Relaxed point defects in NaScSiO4 (Pnma)

Each is one defect in a periodic cell, named by the atoms that it adds and removes. Nearby atoms may have rearranged, and its site needn't be the most stable one. Unless it was free, the lattice is the bulk crystal's, which may come from another functional.

F in place of one O atom (FNa16O63Sc16Si16, charge -1), loosely relaxed in r2SCAN:
112
Lattice="0 -6.1264 -10.0207 0 6.1264 -10.0207 10.6391 -6.1264 0" pbc="T T T"
O 8.822 -5.831 -18.494
Si 9.723 -4.586 -17.683
Na 5.3 -3.056 -17.513
Si 1.072 -1.53 -17.27
O 10.176 -7.682 -16.735
O 1.858 -0.266 -16.555
O 1.876 -2.779 -16.528
O 4.054 -4.588 -16.339
O 9.275 -4.586 -16.108
O 7.17 -6.402 -16.02
O 7.168 -2.775 -16.02
O 4.85 -1.517 -15.783
Si 6.397 -1.514 -15.282
Sc 2.934 -1.515 -15.057
Na 10.619 -6.096 -15.046
Sc 7.635 -4.588 -14.965
Na 0.001 -3.058 -15.004
Na 10.615 -3.074 -15.046
Si 4.176 -4.588 -14.734
O 5.716 -4.588 -14.217
O 3.39 -3.329 -14.002
O 3.415 0.285 -14.03
O 1.216 -1.481 -13.871
O 6.55 -1.515 -13.681
O 8.736 -5.844 -13.496
O 8.733 -3.331 -13.496
O 0.436 1.541 -13.307
Si 9.54 -4.587 -12.775
Sc 8.271 -7.656 -12.483
Na 5.297 -6.132 -12.508
Na 5.298 -3.046 -12.509
Sc 8.27 -1.519 -12.482
Na 5.318 0.025 -12.534
Sc 2.356 1.539 -12.546
Sc 2.347 -4.587 -12.449
Si 1.096 -1.48 -12.268
O 10.192 -7.65 -11.751
O 10.191 -1.528 -11.751
O 1.94 -2.705 -11.559
O 1.857 -0.224 -11.506
O 1.859 3.303 -11.506
O 4.102 -4.588 -11.317
O 4.087 1.537 -11.349
O 9.361 -10.716 -11.181
O 9.413 -4.588 -11.174
O 7.222 -8.912 -11.002
O 7.198 -6.404 -11.012
O 7.199 -2.773 -11.012
O 7.221 -0.263 -11.002
O 4.874 -7.686 -10.805
O 4.875 -1.492 -10.803
Si 6.411 -7.665 -10.274
Si 6.412 -1.511 -10.273
Na 10.619 -9.177 -10.05
Sc 2.969 -7.627 -10.03
Sc 7.694 -4.589 -9.981
Sc 2.969 -1.552 -10.029
Na 0.007 0.01 -10.005
Na 0.002 3.069 -10.005
Sc 7.731 1.538 -9.902
Si 4.27 -4.589 -9.713
Si 4.233 1.538 -9.749
F 1.412 -4.585 -9.599
O 5.823 -4.59 -9.221
O 5.774 1.537 -9.225
O 3.548 -5.887 -8.984
O 3.551 -3.291 -8.982
O 3.438 0.283 -9.007
O 3.437 2.792 -9.007
O 1.225 -1.534 -8.849
O 1.227 4.607 -8.848
O 6.552 -7.668 -8.673
O 6.553 -1.509 -8.672
O 8.824 -9.467 -8.476
O 8.758 -5.847 -8.507
O 8.757 -3.33 -8.508
O 0.448 1.538 -8.274
Si 9.541 -4.588 -7.764
Sc 2.185 -4.589 -7.676
Sc 8.274 -7.689 -7.482
Na 5.301 -6.115 -7.49
Na 5.306 -3.066 -7.489
Sc 8.278 -1.486 -7.485
Na 5.299 0.002 -7.492
Sc 2.362 1.539 -7.539
Si 1.072 -1.52 -7.25
O 10.176 -7.618 -6.716
O 1.856 -2.786 -6.534
O 1.877 -0.271 -6.509
O 3.992 -4.588 -6.381
O 9.398 -4.587 -6.164
O 7.19 -6.393 -6.007
O 7.192 -2.781 -6.006
O 4.85 -1.532 -5.762
Si 6.396 -1.535 -5.259
Sc 7.668 -4.587 -4.987
Sc 2.934 -1.535 -5.037
Na 0.005 0.013 -4.985
Si 4.179 -4.588 -4.792
O 5.734 -4.59 -4.287
O 3.416 -3.334 -4.009
O 3.389 0.28 -3.981
O 1.216 -1.566 -3.849
O 6.55 -1.534 -3.659
O 8.748 -5.842 -3.508
O 8.746 -3.334 -3.507
O 0.443 1.54 -3.229
Si 9.527 -4.588 -2.753
Na 5.322 -3.08 -2.514
Si 1.095 -1.568 -2.247
O 1.935 -0.342 -1.536
Na 10.621 -6.127 -0.029
